Relaxed structures from a DFT study of CF2 adsorbed on hydroxylated wurtzite ZnO(0001), with 5.6 bridging OH per nm²

They can include metastable forms and reference structures, such as a clean host or a free molecule. Learned potentials proposed many of the starting structures, and made any amorphous part.

A slab (CF2H12O54Zn48), relaxed in r2SCAN+rVV10 with the first 54 atoms held:
117
Lattice="11.174 0 0 -5.587 9.677 0 0 0 29" pbc="T T F"
H 0.863 1.576 5
H 6.45 1.576 5
H 0.863 4.802 5
H 6.45 4.801 5
H 0.863 8.027 5
H 6.45 8.027 5
O 0.86 1.577 5.964
O 6.447 1.577 5.964
O 3.672 3.197 5.997
O 9.259 3.197 5.997
O 0.86 4.803 5.964
O 6.447 4.803 5.964
O -1.915 6.423 5.997
O 3.672 6.423 5.997
O 0.86 8.028 5.964
O 6.447 8.029 5.964
O -1.915 9.648 5.997
O 3.672 9.649 5.997
Zn 4.475 1.585 6.592
Zn 10.062 1.585 6.592
Zn 1.898 3.19 6.626
Zn 7.486 3.19 6.626
Zn -1.112 4.81 6.592
Zn 4.475 4.81 6.592
Zn -3.688 6.416 6.626
Zn 1.899 6.416 6.626
Zn -1.112 8.036 6.592
Zn 4.475 8.036 6.592
Zn -3.688 9.642 6.626
Zn 1.898 9.642 6.626
O 4.606 1.587 8.586
O 10.193 1.587 8.586
O 1.752 3.179 8.559
O 7.339 3.179 8.559
O -0.981 4.812 8.586
O 4.606 4.812 8.586
O 1.752 6.405 8.559
O 7.339 6.405 8.559
O -0.981 8.038 8.586
O 4.606 8.038 8.586
O -3.836 9.63 8.559
O 1.752 9.63 8.559
Zn 3.638 3.2 9.166
Zn 9.225 3.2 9.166
Zn -1.949 6.425 9.166
Zn 3.638 6.425 9.166
Zn -1.949 9.651 9.166
Zn 3.638 9.651 9.166
Zn 0.864 1.565 9.272
Zn 6.451 1.565 9.272
Zn 0.864 4.791 9.272
Zn 6.451 4.79 9.272
Zn 0.864 8.016 9.272
Zn 6.451 8.016 9.272
O 9.212 3.148 11.124
O 3.599 3.221 11.129
O -2.015 6.428 11.124
O 3.571 6.43 11.143
O -1.987 9.668 11.116
O 3.607 9.656 11.142
O 0.886 1.593 11.238
O 6.468 1.554 11.222
O 0.862 4.797 11.206
O 6.484 4.769 11.247
O 0.866 8.047 11.215
O 6.464 8.002 11.247
Zn 4.56 1.603 11.697
Zn -1.048 4.797 11.674
Zn 4.562 4.825 11.695
Zn -1.041 8.043 11.686
Zn 4.542 8.044 11.72
Zn 10.162 1.564 11.805
Zn 7.418 3.132 11.916
Zn 1.791 3.221 11.944
Zn 1.72 6.416 11.907
Zn 7.375 6.385 11.945
Zn -3.792 9.647 11.882
Zn 1.8 9.631 11.959
O 4.522 1.655 13.624
O -1.146 4.827 13.571
O 4.58 4.909 13.647
O -1.12 8.072 13.603
O 4.548 8.014 13.672
O 10.214 1.519 13.753
O 7.471 3.065 13.907
O 1.832 3.306 13.929
O 1.655 6.429 13.886
O -3.77 9.615 13.879
O 1.814 9.614 13.939
O 7.332 6.344 14.027
Zn 3.546 6.445 14.169
Zn 3.716 0.03 14.337
Zn -1.876 6.438 14.339
Zn 6.373 8.033 14.349
Zn -1.801 3.181 14.441
Zn 3.729 3.277 14.364
Zn 6.378 4.628 14.387
Zn 0.89 1.63 14.473
Zn 3.687 9.651 14.522
Zn 6.282 1.546 14.561
Zn 0.572 4.833 14.615
Zn 0.626 8.069 14.566
O 5.292 0.046 15.674
O 5.367 3.312 15.658
O -0.344 6.559 15.703
O -0.535 3.671 15.87
F 0.975 1.486 16.343
H -0.085 2.925 16.312
O 3.542 6.181 16.316
O 5.539 8.327 16.302
C 4.59 9.102 16.271
H 5.162 0.054 16.626
H 5.272 3.41 16.609
H -0.509 6.344 16.625
H 2.687 6.386 16.713
H 4.194 6.745 16.758
F 4.067 9.356 17.505

A slab (CF2H12O54Zn48), relaxed in r2SCAN+rVV10 with the first 54 atoms held:
117
Lattice="11.174 0 0 -5.587 9.677 0 0 0 29" pbc="T T F"
H 0.863 1.576 5
H 6.45 1.576 5
H 0.863 4.802 5
H 6.45 4.801 5
H 0.863 8.027 5
H 6.45 8.027 5
O 0.86 1.577 5.964
O 6.447 1.577 5.964
O 3.672 3.197 5.997
O 9.259 3.197 5.997
O 0.86 4.803 5.964
O 6.447 4.803 5.964
O -1.915 6.423 5.997
O 3.672 6.423 5.997
O 0.86 8.028 5.964
O 6.447 8.029 5.964
O -1.915 9.648 5.997
O 3.672 9.649 5.997
Zn 4.475 1.585 6.592
Zn 10.062 1.585 6.592
Zn 1.898 3.19 6.626
Zn 7.486 3.19 6.626
Zn -1.112 4.81 6.592
Zn 4.475 4.81 6.592
Zn -3.688 6.416 6.626
Zn 1.899 6.416 6.626
Zn -1.112 8.036 6.592
Zn 4.475 8.036 6.592
Zn -3.688 9.642 6.626
Zn 1.898 9.642 6.626
O 4.606 1.587 8.586
O 10.193 1.587 8.586
O 1.752 3.179 8.559
O 7.339 3.179 8.559
O -0.981 4.812 8.586
O 4.606 4.812 8.586
O 1.752 6.405 8.559
O 7.339 6.405 8.559
O -0.981 8.038 8.586
O 4.606 8.038 8.586
O -3.836 9.63 8.559
O 1.752 9.63 8.559
Zn 3.638 3.2 9.166
Zn 9.225 3.2 9.166
Zn -1.949 6.425 9.166
Zn 3.638 6.425 9.166
Zn -1.949 9.651 9.166
Zn 3.638 9.651 9.166
Zn 0.864 1.565 9.272
Zn 6.451 1.565 9.272
Zn 0.864 4.791 9.272
Zn 6.451 4.79 9.272
Zn 0.864 8.016 9.272
Zn 6.451 8.016 9.272
O 3.57 3.18 11.143
O 9.158 3.182 11.124
O 3.598 6.389 11.129
O -1.963 6.462 11.125
O -1.98 9.632 11.142
O 3.599 9.619 11.116
O 0.865 1.553 11.215
O 6.464 1.598 11.247
O 0.861 4.804 11.206
O 6.484 4.831 11.246
O 0.885 8.007 11.239
O 6.467 8.047 11.222
Zn 4.541 1.567 11.72
Zn 10.132 1.568 11.686
Zn -1.049 4.814 11.674
Zn 4.561 4.786 11.696
Zn 4.56 8.008 11.698
Zn -1.013 8.047 11.805
Zn 1.719 3.184 11.906
Zn 7.375 3.216 11.945
Zn 1.79 6.38 11.944
Zn 7.418 6.468 11.916
Zn 1.794 9.631 11.882
Zn -3.788 9.646 11.958
O 10.052 1.536 13.604
O 4.579 4.698 13.648
O -1.147 4.78 13.571
O 4.52 7.951 13.624
O 4.548 1.594 13.671
O -0.961 8.089 13.754
O 1.653 3.175 13.885
O 1.831 6.299 13.929
O -3.705 6.539 13.907
O -3.775 9.667 13.938
O 1.816 9.666 13.879
O 7.332 3.26 14.027
Zn 3.544 3.162 14.169
Zn 6.372 1.572 14.35
Zn 9.298 3.17 14.339
Zn 3.714 9.577 14.338
Zn 6.377 4.976 14.387
Zn 3.728 6.33 14.365
Zn -1.803 6.426 14.441
Zn 0.888 7.975 14.475
Zn -1.902 9.633 14.522
Zn 0.625 1.535 14.564
Zn 0.571 4.772 14.614
Zn 6.281 8.058 14.56
O -0.343 3.049 15.703
O 5.366 6.294 15.658
O 5.291 9.561 15.674
O -0.537 5.935 15.869
C 4.579 0.52 16.27
O 5.533 1.288 16.302
O 3.511 3.428 16.315
H -0.087 6.68 16.313
F 0.969 8.123 16.345
H -0.51 3.266 16.625
H 5.272 6.199 16.61
H 5.161 9.555 16.626
H 2.651 3.211 16.694
H 4.161 2.875 16.774
F 4.038 0.291 17.503

A slab (CF2H12O54Zn48), relaxed in r2SCAN+rVV10 with the first 54 atoms held:
117
Lattice="11.174 0 0 -5.587 9.677 0 0 0 29" pbc="T T F"
H 0.863 1.576 5
H 6.45 1.576 5
H 0.863 4.802 5
H 6.45 4.801 5
H 0.863 8.027 5
H 6.45 8.027 5
O 0.86 1.577 5.964
O 6.447 1.577 5.964
O 3.672 3.197 5.997
O 9.259 3.197 5.997
O 0.86 4.803 5.964
O 6.447 4.803 5.964
O -1.915 6.423 5.997
O 3.672 6.423 5.997
O 0.86 8.028 5.964
O 6.447 8.029 5.964
O -1.915 9.648 5.997
O 3.672 9.649 5.997
Zn 4.475 1.585 6.592
Zn 10.062 1.585 6.592
Zn 1.898 3.19 6.626
Zn 7.486 3.19 6.626
Zn -1.112 4.81 6.592
Zn 4.475 4.81 6.592
Zn -3.688 6.416 6.626
Zn 1.899 6.416 6.626
Zn -1.112 8.036 6.592
Zn 4.475 8.036 6.592
Zn -3.688 9.642 6.626
Zn 1.898 9.642 6.626
O 4.606 1.587 8.586
O 10.193 1.587 8.586
O 1.752 3.179 8.559
O 7.339 3.179 8.559
O -0.981 4.812 8.586
O 4.606 4.812 8.586
O 1.752 6.405 8.559
O 7.339 6.405 8.559
O -0.981 8.038 8.586
O 4.606 8.038 8.586
O -3.836 9.63 8.559
O 1.752 9.63 8.559
Zn 3.638 3.2 9.166
Zn 9.225 3.2 9.166
Zn -1.949 6.425 9.166
Zn 3.638 6.425 9.166
Zn -1.949 9.651 9.166
Zn 3.638 9.651 9.166
Zn 0.864 1.565 9.272
Zn 6.451 1.565 9.272
Zn 0.864 4.791 9.272
Zn 6.451 4.79 9.272
Zn 0.864 8.016 9.272
Zn 6.451 8.016 9.272
O 9.215 0.011 11.137
O 3.624 3.172 11.108
O 9.199 3.195 11.147
O -1.993 6.385 11.146
O 3.574 6.432 11.13
O -2.007 9.603 11.141
O 0.876 1.541 11.222
O 6.459 1.576 11.204
O 0.882 4.817 11.246
O 6.444 4.82 11.201
O 6.469 8.038 11.222
O 0.879 8.053 11.252
Zn 4.554 1.544 11.686
Zn 4.543 4.808 11.688
Zn -1.044 8 11.721
Zn 4.561 8.045 11.686
Zn 10.171 1.608 11.803
Zn -1.027 4.792 11.773
Zn 7.409 0.008 11.903
Zn 1.805 3.151 11.853
Zn 7.352 3.206 11.877
Zn 1.784 6.438 11.936
Zn 7.346 6.417 11.926
Zn -3.809 9.63 11.992
O 4.536 1.476 13.61
O 4.464 4.797 13.605
O 4.496 8.04 13.604
O -0.972 4.776 13.745
O -1.034 7.901 13.679
O 10.199 1.67 13.757
O 1.866 3.133 13.799
O 7.288 3.226 13.821
O 7.454 0.077 13.905
O 7.309 6.4 13.897
O 1.753 6.488 14.022
O -3.778 9.593 13.998
Zn 3.736 3.125 14.285
Zn 0.885 4.725 14.312
Zn -1.985 6.346 14.338
Zn 3.712 6.424 14.335
Zn 9.355 0.005 14.367
Zn 9.163 3.196 14.362
Zn 0.773 8.191 14.384
Zn -1.864 9.558 14.356
Zn 6.282 1.628 14.534
Zn 6.225 4.784 14.562
Zn 6.231 7.979 14.608
Zn 0.783 1.504 14.743
O 5.28 3.124 15.654
O 5.267 6.354 15.689
O -0.235 9.498 15.675
O 5.244 9.485 15.739
F 8.911 3.577 16.24
O 0.811 4.026 16.304
C 0.754 2.806 16.351
H -2.029 4.974 16.407
O -1.864 5.995 16.358
H 5.193 3.111 16.611
H 5.176 6.369 16.645
H -0.297 9.444 16.633
H 5.156 9.58 16.691
H -0.995 6.116 16.754
F 0.611 2.322 17.624

A slab (CF2H12O54Zn48), relaxed in r2SCAN+rVV10 with the first 54 atoms held:
117
Lattice="11.174 0 0 -5.587 9.677 0 0 0 29" pbc="T T F"
H 0.863 1.576 5
H 6.45 1.576 5
H 0.863 4.802 5
H 6.45 4.801 5
H 0.863 8.027 5
H 6.45 8.027 5
O 0.86 1.577 5.964
O 6.447 1.577 5.964
O 3.672 3.197 5.997
O 9.259 3.197 5.997
O 0.86 4.803 5.964
O 6.447 4.803 5.964
O -1.915 6.423 5.997
O 3.672 6.423 5.997
O 0.86 8.028 5.964
O 6.447 8.029 5.964
O -1.915 9.648 5.997
O 3.672 9.649 5.997
Zn 4.475 1.585 6.592
Zn 10.062 1.585 6.592
Zn 1.898 3.19 6.626
Zn 7.486 3.19 6.626
Zn -1.112 4.81 6.592
Zn 4.475 4.81 6.592
Zn -3.688 6.416 6.626
Zn 1.899 6.416 6.626
Zn -1.112 8.036 6.592
Zn 4.475 8.036 6.592
Zn -3.688 9.642 6.626
Zn 1.898 9.642 6.626
O 4.606 1.587 8.586
O 10.193 1.587 8.586
O 1.752 3.179 8.559
O 7.339 3.179 8.559
O -0.981 4.812 8.586
O 4.606 4.812 8.586
O 1.752 6.405 8.559
O 7.339 6.405 8.559
O -0.981 8.038 8.586
O 4.606 8.038 8.586
O -3.836 9.63 8.559
O 1.752 9.63 8.559
Zn 3.638 3.2 9.166
Zn 9.225 3.2 9.166
Zn -1.949 6.425 9.166
Zn 3.638 6.425 9.166
Zn -1.949 9.651 9.166
Zn 3.638 9.651 9.166
Zn 0.864 1.565 9.272
Zn 6.451 1.565 9.272
Zn 0.864 4.791 9.272
Zn 6.451 4.79 9.272
Zn 0.864 8.016 9.272
Zn 6.451 8.016 9.272
O 3.58 3.235 11.142
O 9.215 3.15 11.137
O -2.013 6.405 11.13
O 3.593 6.452 11.146
O 3.612 9.643 11.146
O -1.963 9.666 11.108
O 0.877 1.61 11.221
O 6.46 1.574 11.204
O 0.882 4.789 11.222
O 0.857 8.007 11.202
O 6.47 8.011 11.246
O 6.466 4.774 11.253
Zn 4.554 1.617 11.686
Zn -1.026 4.793 11.687
Zn 4.543 4.838 11.722
Zn -1.044 8.029 11.687
Zn 10.171 1.553 11.802
Zn 4.559 8.046 11.771
Zn 1.805 -0.001 11.853
Zn 7.409 3.142 11.904
Zn 1.759 6.41 11.927
Zn 7.371 6.389 11.935
Zn 1.765 9.621 11.876
Zn 1.779 3.197 11.993
O 4.537 1.683 13.61
O -1.091 4.795 13.605
O -1.123 8.038 13.605
O 4.553 4.935 13.68
O 4.614 8.06 13.742
O 1.866 0.022 13.799
O 10.199 1.49 13.755
O 1.702 9.604 13.821
O 7.454 3.077 13.905
O 1.723 6.43 13.898
O 1.809 3.237 13.999
O 7.34 6.343 14.021
Zn 3.736 0.033 14.284
Zn -1.875 6.411 14.335
Zn 3.603 6.491 14.339
Zn 6.472 8.106 14.308
Zn -1.819 3.153 14.367
Zn 3.723 3.277 14.357
Zn 6.36 4.641 14.385
Zn 3.578 9.64 14.359
Zn 6.283 1.526 14.534
Zn 0.645 4.853 14.608
Zn 0.638 8.047 14.562
Zn 0.781 1.65 14.744
O 5.281 0.035 15.655
O -0.342 3.349 15.739
O 5.35 3.339 15.676
O -0.321 6.482 15.689
F 3.331 9.273 16.24
O -4.777 8.801 16.301
C 0.752 0.344 16.35
O 3.735 6.856 16.357
H 3.561 7.874 16.404
H 5.195 0.051 16.611
H 5.288 3.399 16.633
H -0.413 6.471 16.645
H -0.431 3.258 16.692
H 4.613 6.751 16.739
F 0.618 0.824 17.625

A slab (CF2H12O54Zn48), relaxed in r2SCAN+rVV10 with the first 54 atoms held:
117
Lattice="11.174 0 0 -5.587 9.677 0 0 0 29" pbc="T T F"
H 0.863 1.576 5
H 6.45 1.576 5
H 0.863 4.802 5
H 6.45 4.801 5
H 0.863 8.027 5
H 6.45 8.027 5
O 0.86 1.577 5.964
O 6.447 1.577 5.964
O 3.672 3.197 5.997
O 9.259 3.197 5.997
O 0.86 4.803 5.964
O 6.447 4.803 5.964
O -1.915 6.423 5.997
O 3.672 6.423 5.997
O 0.86 8.028 5.964
O 6.447 8.029 5.964
O -1.915 9.648 5.997
O 3.672 9.649 5.997
Zn 4.475 1.585 6.592
Zn 10.062 1.585 6.592
Zn 1.898 3.19 6.626
Zn 7.486 3.19 6.626
Zn -1.112 4.81 6.592
Zn 4.475 4.81 6.592
Zn -3.688 6.416 6.626
Zn 1.899 6.416 6.626
Zn -1.112 8.036 6.592
Zn 4.475 8.036 6.592
Zn -3.688 9.642 6.626
Zn 1.898 9.642 6.626
O 4.606 1.587 8.586
O 10.193 1.587 8.586
O 1.752 3.179 8.559
O 7.339 3.179 8.559
O -0.981 4.812 8.586
O 4.606 4.812 8.586
O 1.752 6.405 8.559
O 7.339 6.405 8.559
O -0.981 8.038 8.586
O 4.606 8.038 8.586
O -3.836 9.63 8.559
O 1.752 9.63 8.559
Zn 3.638 3.2 9.166
Zn 9.225 3.2 9.166
Zn -1.949 6.425 9.166
Zn 3.638 6.425 9.166
Zn -1.949 9.651 9.166
Zn 3.638 9.651 9.166
Zn 0.864 1.565 9.272
Zn 6.451 1.565 9.272
Zn 0.864 4.791 9.272
Zn 6.451 4.79 9.272
Zn 0.864 8.016 9.272
Zn 6.451 8.016 9.272
O 3.631 3.184 11.127
O 9.208 3.211 11.113
O -1.96 6.418 11.126
O -2.003 9.596 11.137
O 3.567 9.663 11.147
O 0.852 1.57 11.225
O 6.474 1.589 11.216
O 0.925 4.78 11.247
O 6.463 4.815 11.19
O 3.606 6.386 11.164
O 6.42 8.067 11.197
O 0.874 8.034 11.282
Zn 4.558 1.541 11.671
Zn -1.009 4.802 11.712
Zn 4.531 8.046 11.711
Zn 10.121 1.601 11.765
Zn 4.594 4.776 11.775
Zn 1.787 6.417 11.849
Zn 7.356 6.448 11.827
Zn -1.045 8.013 11.82
Zn 1.832 3.129 11.912
Zn 7.395 3.224 11.883
Zn -3.821 9.64 11.928
Zn 7.358 0.001 11.979
O 4.558 1.436 13.585
O -0.92 4.84 13.635
O 4.431 8.04 13.639
O 10.038 1.667 13.693
O 4.698 4.689 13.71
O 7.308 6.566 13.741
O 7.415 3.291 13.827
O -1.123 7.959 13.77
O 1.933 2.993 13.896
O -3.874 9.649 13.92
O 7.32 0.146 13.999
O 1.938 6.151 14.114
Zn -2.013 6.32 14.311
Zn 9.247 0.005 14.365
Zn 6.312 1.807 14.41
Zn 3.82 3.088 14.38
Zn 4.043 6.325 14.409
Zn -2.012 9.635 14.368
Zn -1.911 3.331 14.521
Zn 0.745 4.386 14.462
Zn 6.247 8.061 14.543
Zn 0.622 1.491 14.607
Zn 6.564 4.908 14.662
Zn 0.479 8.51 14.817
C 1.517 6.868 15.158
O -2.711 4.969 15.702
O 5.231 9.594 15.713
O 5.266 2.898 15.789
O -0.155 3.059 15.754
O 5.588 6.414 15.752
F 0.795 5.906 16.021
F 2.689 7.073 16.001
O -0.764 9.593 15.972
H 5.053 2.268 16.488
H -0.093 3.219 16.699
H -2.634 5.075 16.653
H 5.351 6.397 16.683
H 5.109 9.585 16.666
H -1.022 9.097 16.754

A slab (CF2H12O54Zn48), relaxed in r2SCAN+rVV10 with the first 54 atoms held:
117
Lattice="11.174 0 0 -5.587 9.677 0 0 0 29" pbc="T T F"
H 0.863 1.576 5
H 6.45 1.576 5
H 0.863 4.802 5
H 6.45 4.801 5
H 0.863 8.027 5
H 6.45 8.027 5
O 0.86 1.577 5.964
O 6.447 1.577 5.964
O 3.672 3.197 5.997
O 9.259 3.197 5.997
O 0.86 4.803 5.964
O 6.447 4.803 5.964
O -1.915 6.423 5.997
O 3.672 6.423 5.997
O 0.86 8.028 5.964
O 6.447 8.029 5.964
O -1.915 9.648 5.997
O 3.672 9.649 5.997
Zn 4.475 1.585 6.592
Zn 10.062 1.585 6.592
Zn 1.898 3.19 6.626
Zn 7.486 3.19 6.626
Zn -1.112 4.81 6.592
Zn 4.475 4.81 6.592
Zn -3.688 6.416 6.626
Zn 1.899 6.416 6.626
Zn -1.112 8.036 6.592
Zn 4.475 8.036 6.592
Zn -3.688 9.642 6.626
Zn 1.898 9.642 6.626
O 4.606 1.587 8.586
O 10.193 1.587 8.586
O 1.752 3.179 8.559
O 7.339 3.179 8.559
O -0.981 4.812 8.586
O 4.606 4.812 8.586
O 1.752 6.405 8.559
O 7.339 6.405 8.559
O -0.981 8.038 8.586
O 4.606 8.038 8.586
O -3.836 9.63 8.559
O 1.752 9.63 8.559
Zn 3.638 3.2 9.166
Zn 9.225 3.2 9.166
Zn -1.949 6.425 9.166
Zn 3.638 6.425 9.166
Zn -1.949 9.651 9.166
Zn 3.638 9.651 9.166
Zn 0.864 1.565 9.272
Zn 6.451 1.565 9.272
Zn 0.864 4.791 9.272
Zn 6.451 4.79 9.272
Zn 0.864 8.016 9.272
Zn 6.451 8.016 9.272
O 3.571 3.181 11.143
O 9.159 3.183 11.123
O 3.599 6.391 11.129
O -1.961 6.463 11.124
O -1.979 9.633 11.142
O 3.6 9.621 11.116
O 0.868 1.555 11.216
O 6.464 1.599 11.247
O 0.863 4.803 11.206
O 6.485 4.833 11.246
O 0.886 8.008 11.239
O 6.469 8.048 11.222
Zn 4.542 1.568 11.723
Zn 10.134 1.569 11.686
Zn -1.048 4.814 11.673
Zn 4.562 4.787 11.693
Zn 4.561 8.01 11.697
Zn -1.012 8.048 11.804
Zn 1.721 3.185 11.909
Zn 7.376 3.216 11.944
Zn 1.791 6.38 11.944
Zn 7.419 6.469 11.915
Zn 1.795 9.632 11.882
Zn -3.787 9.648 11.96
O 10.055 1.539 13.603
O 4.581 4.702 13.644
O -1.145 4.781 13.57
O 4.523 7.956 13.623
O 4.548 1.596 13.675
O -0.959 8.089 13.753
O 1.658 3.177 13.89
O 1.833 6.301 13.929
O -3.702 6.541 13.905
O -3.772 9.669 13.94
O 1.818 9.667 13.88
O 7.331 3.262 14.027
Zn 3.548 3.168 14.171
Zn 6.373 1.573 14.349
Zn 9.296 3.171 14.339
Zn 3.717 9.581 14.336
Zn 6.379 4.98 14.384
Zn 3.731 6.334 14.361
Zn -1.8 6.426 14.44
Zn 0.89 7.975 14.473
Zn -1.899 9.634 14.525
Zn 0.626 1.538 14.569
Zn 0.572 4.771 14.614
Zn 6.284 8.061 14.561
O -0.352 3.048 15.702
O 5.37 6.301 15.655
O 5.293 9.565 15.674
O -0.535 5.933 15.87
C 4.599 0.493 16.275
O 5.544 1.275 16.307
O 3.604 3.443 16.317
H -0.086 6.68 16.311
F 0.962 8.123 16.343
H -0.509 3.276 16.623
H 5.274 6.199 16.606
H 5.162 9.562 16.626
H 4.266 2.863 16.724
H 2.765 3.245 16.75
F 4.094 0.214 17.508

A slab (CF2H12O54Zn48), relaxed in r2SCAN+rVV10 with the first 54 atoms held:
117
Lattice="11.174 0 0 -5.587 9.677 0 0 0 29" pbc="T T F"
H 0.863 1.576 5
H 6.45 1.576 5
H 0.863 4.802 5
H 6.45 4.801 5
H 0.863 8.027 5
H 6.45 8.027 5
O 0.86 1.577 5.964
O 6.447 1.577 5.964
O 3.672 3.197 5.997
O 9.259 3.197 5.997
O 0.86 4.803 5.964
O 6.447 4.803 5.964
O -1.915 6.423 5.997
O 3.672 6.423 5.997
O 0.86 8.028 5.964
O 6.447 8.029 5.964
O -1.915 9.648 5.997
O 3.672 9.649 5.997
Zn 4.475 1.585 6.592
Zn 10.062 1.585 6.592
Zn 1.898 3.19 6.626
Zn 7.486 3.19 6.626
Zn -1.112 4.81 6.592
Zn 4.475 4.81 6.592
Zn -3.688 6.416 6.626
Zn 1.899 6.416 6.626
Zn -1.112 8.036 6.592
Zn 4.475 8.036 6.592
Zn -3.688 9.642 6.626
Zn 1.898 9.642 6.626
O 4.606 1.587 8.586
O 10.193 1.587 8.586
O 1.752 3.179 8.559
O 7.339 3.179 8.559
O -0.981 4.812 8.586
O 4.606 4.812 8.586
O 1.752 6.405 8.559
O 7.339 6.405 8.559
O -0.981 8.038 8.586
O 4.606 8.038 8.586
O -3.836 9.63 8.559
O 1.752 9.63 8.559
Zn 3.638 3.2 9.166
Zn 9.225 3.2 9.166
Zn -1.949 6.425 9.166
Zn 3.638 6.425 9.166
Zn -1.949 9.651 9.166
Zn 3.638 9.651 9.166
Zn 0.864 1.565 9.272
Zn 6.451 1.565 9.272
Zn 0.864 4.791 9.272
Zn 6.451 4.79 9.272
Zn 0.864 8.016 9.272
Zn 6.451 8.016 9.272
O 3.607 0.002 11.124
O 9.233 3.147 11.127
O 3.629 3.188 11.143
O -2.01 6.441 11.135
O 3.585 6.358 11.149
O 3.596 9.627 11.146
O 6.49 1.546 11.211
O 0.879 1.581 11.21
O 0.836 4.855 11.189
O 6.47 8.042 11.235
O 0.863 8.058 11.226
O 6.461 4.798 11.265
Zn -1.059 4.81 11.691
Zn 4.542 7.996 11.662
Zn -1.043 8.062 11.737
Zn 10.169 1.534 11.771
Zn 4.601 1.572 11.756
Zn 1.764 3.238 11.8
Zn 4.557 4.778 11.804
Zn 7.412 3.141 11.875
Zn 1.745 6.441 11.919
Zn 7.369 6.431 11.928
Zn -3.773 9.671 11.918
Zn 1.789 9.635 11.993
O -1.152 4.808 13.611
O 4.537 7.867 13.59
O 10.251 1.439 13.725
O 4.684 1.623 13.685
O 1.73 3.4 13.731
O -1.155 8.106 13.653
O 7.501 3.12 13.833
O 4.574 4.715 13.822
O 1.793 0.029 13.903
O 1.697 6.469 13.895
O 7.317 6.448 14.004
O 1.85 9.607 13.988
Zn -1.786 3.1 14.305
Zn 3.563 3.082 14.265
Zn 6.474 4.696 14.302
Zn 3.573 6.327 14.28
Zn -1.898 6.454 14.328
Zn 6.322 8.142 14.356
Zn 3.763 9.513 14.353
Zn 3.696 0.101 14.512
Zn 0.925 1.757 14.533
Zn 0.613 4.866 14.533
Zn 0.61 8.036 14.609
Zn 6.395 1.49 14.724
F 2.763 1.832 15.691
O -0.21 3.158 15.662
O -0.349 6.373 15.691
O -0.297 9.504 15.76
O 5.08 8.868 15.885
C 6.216 2.787 16.339
O 6.186 4.011 16.296
O 4.018 6.549 16.295
H 4.479 7.451 16.327
H -0.267 3.192 16.62
H 4.63 5.886 16.638
H -0.445 6.384 16.647
H 5.395 9.456 16.578
H -0.342 9.611 16.714
F 5.968 2.296 17.595

A slab (H12O54Zn48), relaxed in r2SCAN+rVV10 with the first 54 atoms held:
114
Lattice="11.174 0 0 -5.587 9.677 0 0 0 29" pbc="T T F"
H 0.863 1.576 5
H 6.45 1.576 5
H 0.863 4.802 5
H 6.45 4.801 5
H 0.863 8.027 5
H 6.45 8.027 5
O 0.86 1.577 5.964
O 6.447 1.577 5.964
O 3.672 3.197 5.997
O 9.259 3.197 5.997
O 0.86 4.803 5.964
O 6.447 4.803 5.964
O -1.915 6.423 5.997
O 3.672 6.423 5.997
O 0.86 8.028 5.964
O 6.447 8.029 5.964
O -1.915 9.648 5.997
O 3.672 9.649 5.997
Zn 4.475 1.585 6.592
Zn 10.062 1.585 6.592
Zn 1.898 3.19 6.626
Zn 7.486 3.19 6.626
Zn -1.112 4.81 6.592
Zn 4.475 4.81 6.592
Zn -3.688 6.416 6.626
Zn 1.899 6.416 6.626
Zn -1.112 8.036 6.592
Zn 4.475 8.036 6.592
Zn -3.688 9.642 6.626
Zn 1.898 9.642 6.626
O 4.606 1.587 8.586
O 10.193 1.587 8.586
O 1.752 3.179 8.559
O 7.339 3.179 8.559
O -0.981 4.812 8.586
O 4.606 4.812 8.586
O 1.752 6.405 8.559
O 7.339 6.405 8.559
O -0.981 8.038 8.586
O 4.606 8.038 8.586
O -3.836 9.63 8.559
O 1.752 9.63 8.559
Zn 3.638 3.2 9.166
Zn 9.225 3.2 9.166
Zn -1.949 6.425 9.166
Zn 3.638 6.425 9.166
Zn -1.949 9.651 9.166
Zn 3.638 9.651 9.166
Zn 0.864 1.565 9.272
Zn 6.451 1.565 9.272
Zn 0.864 4.791 9.272
Zn 6.451 4.79 9.272
Zn 0.864 8.016 9.272
Zn 6.451 8.016 9.272
O 9.193 0.008 11.135
O 3.638 3.181 11.127
O 9.192 3.213 11.117
O -2.006 6.405 11.122
O -1.993 9.602 11.147
O 0.872 1.562 11.231
O 6.47 1.58 11.212
O 0.913 4.801 11.239
O 6.453 4.795 11.197
O 3.583 6.412 11.151
O 6.438 8.074 11.206
O 0.872 8.023 11.268
Zn 4.565 1.545 11.691
Zn -1.017 4.807 11.697
Zn 4.574 4.806 11.749
Zn 4.539 8.046 11.694
Zn 10.142 1.626 11.762
Zn -1.051 7.988 11.754
Zn 1.824 3.154 11.881
Zn 7.383 3.205 11.921
Zn 7.319 6.431 11.855
Zn 1.799 9.668 11.905
Zn 1.788 6.414 11.971
Zn -3.803 9.64 11.973
O 4.564 1.457 13.623
O -0.943 4.862 13.623
O 4.444 8.076 13.62
O 10.105 1.729 13.698
O 4.581 4.798 13.681
O -1.084 7.852 13.719
O 7.223 6.512 13.784
O 7.4 0.023 13.916
O 1.921 3.104 13.863
O 7.387 3.196 13.86
O -3.777 9.646 13.977
O 1.764 6.419 14.081
Zn 9.317 0.065 14.309
Zn 3.822 3.132 14.3
Zn -2.1 6.282 14.287
Zn 0.833 4.66 14.371
Zn 3.751 6.411 14.352
Zn 0.737 8.122 14.413
Zn -1.865 9.546 14.36
Zn 6.329 1.639 14.482
Zn -1.904 3.365 14.505
Zn 6.215 8.059 14.541
Zn 0.708 1.597 14.58
Zn 6.403 4.833 14.696
O 10.87 0.013 15.699
O 5.351 3.082 15.702
O -0.026 3.299 15.716
O -2.792 4.942 15.711
O 5.292 6.472 15.731
O -0.281 9.409 15.723
H 5.213 2.937 16.641
H 10.745 0.003 16.651
H -0.021 3.374 16.674
H -2.645 5.032 16.656
H 5.163 6.534 16.681
H -0.388 9.271 16.668
